Relaxed point defects in Zn2SiO4 (R-3)

Each is one defect in a periodic cell, named by the atoms that it adds and removes. Nearby atoms may have rearranged, and its site needn't be the most stable one. Unless it was free, the lattice is the bulk crystal's, which may come from another functional.

One O vacancy (O47Si12Zn24), relaxed in HSE06:
83
Lattice="6.9931 -4.0375 6.2143 -6.9931 -4.0375 6.2143 0 -16.1499 6.2143" pbc="T T T"
Si 1.268 -2.529 2.34
O 0.323 -2.497 3.677
Zn -1.29 -5.628 3.876
O -2.536 -4.111 3.877
O 1.98 -6.49 4.071
O -4.669 -4.934 5.274
Si 1.287 -10.633 5.434
O 2.279 -9.333 5.426
Si -2.872 -7.913 5.428
Si 1.564 -5.701 5.432
O -0.061 -5.487 5.412
Zn 4.189 -3.867 5.42
O -2.22 -9.414 5.451
O 2.26 -4.221 5.471
O -2.353 -7.084 6.745
O 0.386 -10.64 6.804
O 2 -6.555 6.763
Zn -1.226 -13.612 6.997
O -2.506 -12.138 6.98
Zn -1.582 -10.401 7.01
Zn 2.801 -8.37 7.036
O 4.765 -8.253 6.983
Zn 5.417 -6.415 6.992
Zn -1.204 -5.471 6.991
O 2.03 -14.475 7.179
O -6.621 -6.527 7.195
O -4.624 -13.025 8.36
O 6.599 -9.651 8.355
O -2.237 -17.51 8.533
O 2.251 -17.366 8.549
Si -2.825 -15.982 8.531
Si 1.652 -13.655 8.537
O 0.022 -13.435 8.532
Zn 3.82 -11.996 8.525
Zn 1.346 -10.922 8.546
Zn -5.441 -9.743 8.544
Zn -2.823 -7.813 8.521
Zn 1.647 -5.739 8.515
O -4.782 -7.9 8.568
O -1.963 -9.592 8.762
O 2.318 -9.125 8.789
O -2.295 -15.177 9.858
O 2.066 -14.52 9.869
Zn -1.653 -18.515 10.106
Zn 2.846 -16.373 10.116
O 4.797 -16.278 10.083
Zn 5.42 -14.414 10.086
Zn -1.173 -13.553 10.098
Zn -4.157 -12.278 10.113
O -2.239 -11.917 10.074
O 0.099 -10.728 10.075
Si -1.518 -10.451 10.084
Si 2.829 -8.282 10.1
O -2.286 -6.798 10.099
O 2.226 -6.757 10.072
O 4.549 -11.24 10.24
O -6.622 -14.6 10.302
O -1.903 -9.643 11.448
O 6.624 -17.695 11.451
Zn -5.416 -17.839 11.601
O -4.762 -16.002 11.636
Zn -2.801 -15.883 11.629
Zn 1.19 -18.722 11.66
Zn 1.599 -13.831 11.669
O 2.494 -12.093 11.674
Zn 1.241 -10.586 11.66
O -2.008 -17.684 11.858
O 2.332 -17.095 11.876
O -0.372 -13.722 11.889
Zn -4.186 -20.328 13.226
O -2.269 -19.981 13.204
O 0.033 -18.714 13.24
Si -1.592 -18.494 13.219
Si 2.86 -16.309 13.217
O 2.242 -14.793 13.228
Si -1.321 -13.651 13.232
O -2.36 -14.918 13.262
O 4.683 -19.276 13.388
O -2.04 -17.677 14.56
O 2.539 -20.142 14.766
Zn 1.259 -18.664 14.767
O -0.325 -21.708 14.971
Si -1.271 -21.661 16.309
